Relaxed surfaces of InAl3Sb4 (Pmn21)

Miller indices refer to the conventional cell with roughly a = 8.8 Å, b = 7.6 Å, c = 7.3 Å. A slab's termination, or an adsorbate's site, needn't be the most stable one. Unless it was free, the lattice is the bulk crystal's, which may come from another functional.

A (010) slab (12 Al, 4 In and 16 Sb atoms), relaxed in r2SCAN+rVV10:
32
Lattice="7.2565 0 0 0 8.7993 0 0 0 27.0922" pbc="T T F"
Sb 0.642 4.4 6.892
Sb 0.856 0 7.004
In 3.231 4.4 7.769
Al 3.279 0 7.868
Al 0.164 2.206 8.38
Al 0.164 6.593 8.38
Sb 4.687 2.124 8.522
Sb 4.687 6.675 8.522
Sb 1.006 2.278 10.926
Sb 1.006 6.521 10.926
Al 3.682 2.195 11.028
Al 3.682 6.604 11.028
Al 0.068 4.4 12.215
Sb 4.648 4.4 12.183
In 0.056 0 12.261
Sb 4.486 0 12.327
Sb 0.857 4.4 14.765
In 3.684 4.4 14.831
Sb 1.019 0 14.91
Al 3.697 0 14.877
Al 0.054 2.204 16.064
Al 0.054 6.595 16.064
Sb 4.635 2.121 16.166
Sb 4.635 6.678 16.166
Sb 1.059 2.276 18.57
Sb 1.059 6.524 18.57
Al 3.793 2.194 18.712
Al 3.793 6.606 18.712
Al 6.908 4.4 19.224
In 6.859 0 19.324
Sb 4.485 4.4 20.088
Sb 4.271 0 20.2

A (010) slab (12 Al, 4 In and 16 Sb atoms), relaxed in r2SCAN+rVV10:
32
Lattice="7.2565 0 0 0 8.7993 0 0 0 27.1273" pbc="T T F"
Sb 0.844 2.28 6.903
Sb 0.844 6.52 6.903
Al 3.244 2.226 7.83
Al 3.244 6.573 7.83
Sb 4.679 4.4 8.33
In 0.171 0 8.426
Al 0.17 4.4 8.376
Sb 4.526 0 8.524
Sb 0.836 4.4 10.976
In 3.664 4.4 11.028
Sb 1.009 0 11.134
Al 3.682 0 11.083
Sb 4.652 2.119 12.347
Al 0.07 2.206 12.294
Al 0.07 6.594 12.294
Sb 4.652 6.68 12.347
Al 3.698 2.194 14.834
Sb 1.024 2.28 14.781
Sb 1.024 6.519 14.781
Al 3.698 6.605 14.834
Al 0.054 4.4 16.044
Sb 4.637 4.4 15.993
In 0.035 0 16.1
Sb 4.464 0 16.151
Sb 0.898 4.4 18.603
In 3.799 4.4 18.701
Sb 1.051 0 18.798
Al 3.798 0 18.752
Al 6.872 2.173 19.297
Al 6.872 6.626 19.297
Sb 4.472 2.12 20.224
Sb 4.472 6.679 20.224

A (100) slab (12 Al, 4 In and 16 Sb atoms), relaxed in r2SCAN+rVV10 with the first 16 atoms held:
32
Lattice="7.2565 0 0 0 7.6171 0 0 0 29.8241" pbc="T T F"
Al 3.626 1.301 11.57
Sb 0.954 1.384 11.57
Sb 4.421 6.376 11.57
In 7.246 6.353 11.57
Sb 4.587 2.585 13.684
Al 0.003 2.549 13.775
Al 3.631 5.068 13.764
Sb 0.959 5.032 13.855
Sb 0.793 1.241 15.969
In 3.617 1.264 15.969
Sb 4.583 6.233 15.969
Al 7.254 6.316 15.969
Sb 0.959 5.032 18.084
Al 0.003 2.549 18.163
Al 3.631 5.068 18.175
Sb 4.587 2.585 18.254
Sb 0.68 1.392 6.967
Sb 4.519 6.06 6.974
In 3.314 0.846 7.68
Al 6.941 6.712 7.734
Al 0.016 2.488 9.311
Sb 0.968 4.997 9.267
Al 3.661 5.119 9.319
Sb 4.591 2.61 9.453
Sb 0.971 1.348 20.352
Sb 4.434 6.416 20.353
Al 3.667 1.382 20.46
In 0.019 6.282 20.457
Al 7.003 3.008 22.011
Al 3.328 4.669 22.017
Sb 4.538 2.461 22.748
Sb 0.909 5.17 22.913

A (110) slab (12 Al, 4 In and 16 Sb atoms), relaxed in r2SCAN+rVV10:
32
Lattice="7.2565 0 0 0 11.6382 0 0 0 24.8894" pbc="T T F"
Sb 4.359 10.927 6.972
Sb 0.958 8.048 7.494
In 6.974 10.513 7.798
Al 3.378 8.809 8.161
Sb 4.525 3.405 8.341
Al 3.8 0.923 9.024
Sb 1.077 0.908 9.197
Al 6.948 3.152 9.211
Sb 4.657 7.345 9.954
Al 0.09 7.511 9.957
Al 3.733 4.858 10.426
Sb 1.04 5.052 10.428
Sb 4.668 0.099 11.42
Al 0.095 11.631 11.539
In 3.7 9.132 11.945
Sb 0.864 9.107 11.974
In 0.072 4.165 12.944
Sb 4.492 4.19 12.916
Al 3.723 1.666 13.35
Sb 1.04 1.56 13.47
Sb 4.668 8.245 14.461
Al 0.105 8.439 14.464
Al 3.718 5.787 14.932
Sb 1.028 5.952 14.936
Sb 4.706 0.751 15.692
Al 3.319 10.145 15.678
Al 0.172 0.736 15.865
Sb 0.896 9.892 16.549
Al 7.006 4.488 16.729
In 3.346 2.784 17.092
Sb 4.586 5.249 17.396
Sb 0.731 2.37 17.917

A (120) slab (18 Al, 6 In and 24 Sb atoms), relaxed in r2SCAN+rVV10:
48
Lattice="7.2565 0 0 0 19.1764 0 0 0 24.1852" pbc="T T F"
Sb 0.953 16.541 7.031
Sb 4.599 0.146 7.289
Sb 0.963 4.848 7.756
Al 3.395 17.065 7.813
Al 7.048 18.674 8.002
Sb 4.389 7.726 8.121
Al 3.382 5.357 8.63
Sb 0.69 12.483 8.552
In 7.026 7.134 8.79
Al 0.182 15.055 9.137
Sb 4.715 15.222 9.165
In 3.283 12.82 9.397
Al 3.734 0.946 9.69
Sb 1.044 1.11 9.673
Sb 4.669 3.456 9.947
Al 0.105 3.602 9.955
Al 3.725 8.534 10.576
Sb 1.039 8.7 10.743
Al 0.087 11.233 10.827
Sb 4.658 11.008 11.024
Sb 1.036 16.02 11.494
Al 3.728 16.127 11.506
In 0.089 18.666 11.795
Sb 4.505 18.678 11.83
Sb 0.877 4.536 12.355
In 3.718 4.548 12.39
Al 0.1 7.087 12.679
Sb 4.664 7.194 12.692
Sb 1.029 12.206 13.161
Al 3.715 11.981 13.358
Sb 4.668 14.514 13.442
Al 0.097 14.68 13.609
Al 3.733 0.435 14.23
Sb 1.041 0.581 14.238
Sb 4.672 2.928 14.512
Al 0.106 3.092 14.495
In 6.911 10.394 14.788
Sb 1.086 7.992 15.021
Al 3.81 8.159 15.049
In 3.398 16.08 15.395
Sb 4.318 10.731 15.633
Al 7.01 17.857 15.555
Sb 0.76 15.488 16.064
Al 3.42 4.54 16.184
Al 7.023 6.149 16.373
Sb 4.591 18.366 16.429
Sb 0.971 3.892 16.896
Sb 4.581 6.673 17.154

A (100) slab (24 Al, 8 In and 32 Sb atoms), relaxed in r2SCAN+rVV10:
64
Lattice="7.2565 0 0 0 15.2342 0 0 0 32.1091" pbc="T T F"
Sb 0.936 12.795 6.952
Sb 4.57 10.073 7.123
Al 7.011 10.665 7.881
Al 3.328 12.247 7.876
Sb 0.858 1.539 9.183
Sb 4.283 6.252 9.166
Al 3.778 8.875 9.393
In 0.16 14.042 9.392
Sb 1.054 9.017 9.502
Sb 4.525 13.975 9.511
In 6.895 6.629 9.914
Al 3.273 1.024 9.957
Sb 4.635 2.645 11.514
Al 3.685 5.17 11.527
Al 0.074 2.459 11.55
Sb 4.643 10.174 11.571
Sb 1.002 4.984 11.72
Al 0.065 10.185 11.723
Sb 1.013 12.674 11.741
Al 3.695 12.658 11.716
Sb 0.837 1.255 13.822
In 3.666 1.295 13.828
Sb 4.62 6.212 13.816
Al 0.039 6.291 13.849
Sb 0.848 8.839 13.894
In 3.675 8.864 13.858
Al 0.053 13.945 13.864
Sb 4.636 13.873 13.891
Al 0.049 2.543 16.023
Sb 1.004 5.027 15.97
Al 3.676 5.073 16.033
Sb 1.006 12.644 15.978
Sb 4.634 2.59 16.131
Al 0.048 10.161 16.077
Sb 4.632 10.207 16.139
Al 3.678 12.691 16.086
Al 3.681 1.289 18.245
Sb 1.007 1.361 18.218
Sb 4.477 6.396 18.215
In 0.046 6.37 18.251
Al 3.667 8.943 18.261
Sb 0.992 9.023 18.293
In 0.037 13.939 18.281
Sb 4.465 13.979 18.287
Al 0.066 2.577 20.393
Sb 4.641 2.56 20.368
Al 3.694 5.049 20.386
Sb 4.63 10.251 20.389
Sb 1.015 5.06 20.538
Al 0.057 10.065 20.582
Sb 1.007 12.59 20.595
Al 3.702 12.775 20.559
In 3.267 8.605 22.195
Al 6.902 14.21 22.153
Sb 0.897 1.26 22.598
Sb 4.683 6.218 22.607
In 3.788 1.192 22.717
Al 0.15 6.36 22.717
Sb 0.655 8.982 22.944
Sb 4.487 13.695 22.926
Al 6.956 2.987 24.233
Al 3.383 4.569 24.228
Sb 0.941 5.161 24.986
Sb 4.565 2.439 25.157
